Relaxed structures from a DFT study of gaseous SiCpCl; name: chloro(cyclopentadienyl)silicon

They can include metastable forms and fragments. An ion may have rearranged or come apart. Learned potentials proposed many of the starting structures.

The neutral form of SiCpCl (5 C, 1 Cl, 5 H and 1 Si atoms, singlet), relaxed in ωB97X-D3(BJ):
12
pbc="F F F"
Si 1.474 0.506 0.703
C 0.052 -1.264 -0.553
C -0.11 -0.268 -1.525
C -0.533 0.908 -0.893
C -0.646 0.66 0.502
C -0.275 -0.717 0.717
H 0.417 -2.268 -0.72
H 0.135 -0.366 -2.572
H -0.695 1.867 -1.367
H -1.045 1.328 1.25
H -0.352 -1.25 1.654
Cl 1.578 0.862 2.804

The cation of SiCpCl (5 C, 1 Cl, 5 H and 1 Si atoms, charge +1, doublet), relaxed in ωB97X-D3(BJ):
12
pbc="F F F"
Si 0.266 -0.733 1.064
C 0.882 0.749 -0.231
C 0.544 -0.429 -0.956
C -0.857 -0.667 -0.772
C -1.385 0.382 0.025
C -0.31 1.231 0.399
H 1.872 1.17 -0.129
H 1.231 -1.06 -1.501
H -1.406 -1.514 -1.161
H -2.398 0.444 0.398
H -0.37 2.085 1.059
Cl 1.93 -1.658 1.804

The anion of SiCpCl (5 C, 1 Cl, 5 H and 1 Si atoms, charge -1, doublet), relaxed in ωB97X-D3(BJ):
12
pbc="F F F"
Si 0.884 -0.678 1.918
C -0.032 -1.175 -0.659
C -1.272 -0.625 -0.822
C -1.22 0.763 -0.432
C 0.054 1.05 -0.023
C 0.853 -0.171 -0.075
H 0.244 -2.206 -0.841
H -2.162 -1.15 -1.151
H -2.067 1.438 -0.402
H 0.419 1.991 0.365
H 1.911 -0.135 -0.322
Cl 2.388 0.897 2.443
